Relaxed structures: Cmmm Ta5B6(010) on Fm-3m Cu(111)

6 cells of Ta5B6(010) on 11 of Cu(111), with [001] along [2-31]; the film is strained by +2.8% and −4.5% in the plane and +0.6% along its normal. The learned potential PET-MAD placed the film on the substrate, for up to three pairs of terminations. DFT then relaxed up to 6 Å on each side of the interface, with the rest of the substrate held and the rest of the film rigid, and the same atoms of each slab alone.

The strained slab of Cmmm Ta5B6(010) alone (72 B and 60 Ta atoms), relaxed in r2SCAN+rVV10:
132
Lattice="-1.262 6.5574 0 -8.8338 -2.1858 0 0 0 34.56" pbc="T T F"
B -8.425 0.704 6.513
B -5.481 1.433 6.513
B -2.536 2.162 6.513
B -9.056 3.983 6.513
B -6.112 4.712 6.513
B -3.167 5.44 6.513
Ta -6.638 -0.571 6.955
Ta -3.693 0.158 6.955
Ta -0.749 0.886 6.955
Ta -7.269 2.708 6.955
Ta -4.324 3.437 6.955
Ta -1.38 4.165 6.955
Ta -8.426 0.704 8.872
Ta -5.481 1.433 8.872
Ta -2.536 2.162 8.872
Ta -9.057 3.983 8.872
Ta -6.112 4.712 8.872
Ta -3.167 5.44 8.872
B -6.638 -0.571 9.566
B -3.693 0.158 9.566
B -0.749 0.886 9.566
B -7.269 2.708 9.566
B -4.324 3.437 9.566
B -1.38 4.165 9.566
B -8.11 -0.935 10.626
B -5.166 -0.206 10.626
B -2.221 0.522 10.626
B -8.741 2.344 10.626
B -5.797 3.072 10.626
B -2.852 3.801 10.626
Ta -6.953 1.069 11.385
Ta -4.009 1.797 11.385
Ta -1.064 2.526 11.385
Ta -7.584 4.347 11.385
Ta -4.64 5.076 11.385
Ta -1.695 5.805 11.385
Ta -8.11 -0.935 13.198
Ta -5.166 -0.206 13.198
Ta -2.221 0.522 13.198
Ta -8.741 2.344 13.198
Ta -5.797 3.072 13.198
Ta -2.852 3.801 13.198
B -6.954 1.068 13.931
B -4.009 1.797 13.931
B -1.064 2.526 13.931
B -7.585 4.347 13.931
B -4.64 5.076 13.931
B -1.695 5.804 13.931
B -8.425 0.704 14.893
B -5.481 1.433 14.893
B -2.536 2.161 14.893
B -9.056 3.983 14.893
B -6.112 4.711 14.893
B -3.167 5.44 14.893
Ta -6.638 -0.572 15.798
Ta -3.694 0.157 15.798
Ta -0.749 0.885 15.798
Ta -7.269 2.707 15.798
Ta -4.325 3.435 15.798
Ta -1.38 4.164 15.798
B -8.425 0.703 16.702
B -5.481 1.432 16.702
B -2.536 2.161 16.702
B -9.056 3.982 16.702
B -6.112 4.711 16.702
B -3.167 5.439 16.702
B -6.953 1.068 17.665
B -4.008 1.797 17.665
B -1.064 2.525 17.665
B -7.584 4.347 17.665
B -4.639 5.075 17.665
B -1.695 5.804 17.665
Ta -8.11 -0.936 18.397
Ta -5.166 -0.207 18.397
Ta -2.221 0.521 18.397
Ta -8.741 2.343 18.397
Ta -5.797 3.071 18.397
Ta -2.852 3.8 18.397
Ta -6.953 1.069 20.214
Ta -4.008 1.797 20.214
Ta -1.064 2.526 20.214
Ta -7.584 4.347 20.214
Ta -4.639 5.076 20.214
Ta -1.695 5.805 20.214
B -8.11 -0.936 20.97
B -5.166 -0.207 20.97
B -2.221 0.522 20.97
B -8.741 2.343 20.97
B -5.796 3.072 20.97
B -2.852 3.8 20.97
B -6.638 -0.571 21.999
B -3.693 0.158 21.999
B -0.748 0.886 21.999
B -7.269 2.708 21.999
B -4.324 3.436 21.999
B -1.379 4.165 21.999
Ta -8.426 0.704 22.755
Ta -5.481 1.432 22.755
Ta -2.537 2.161 22.755
Ta -9.057 3.982 22.755
Ta -6.112 4.711 22.755
Ta -3.168 5.44 22.755
Ta -6.638 -0.571 24.576
Ta -3.693 0.157 24.576
Ta -0.749 0.886 24.576
Ta -7.269 2.708 24.576
Ta -4.324 3.436 24.576
Ta -1.38 4.165 24.576
B -8.427 0.703 25.315
B -5.482 1.431 25.315
B -2.538 2.16 25.315
B -9.058 3.982 25.315
B -6.113 4.71 25.315
B -3.169 5.439 25.315
B -6.955 1.067 26.256
B -4.01 1.795 26.256
B -1.065 2.524 26.256
B -7.585 4.345 26.256
B -4.641 5.074 26.256
B -1.696 5.803 26.256
Ta -8.111 -0.935 27.241
Ta -5.166 -0.207 27.241
Ta -2.221 0.522 27.241
Ta -8.742 2.343 27.241
Ta -5.797 3.072 27.241
Ta -2.852 3.8 27.241
B -6.951 1.069 27.988
B -4.006 1.798 27.988
B -1.062 2.526 27.988
B -7.582 4.348 27.988
B -4.637 5.077 27.988
B -1.692 5.805 27.988
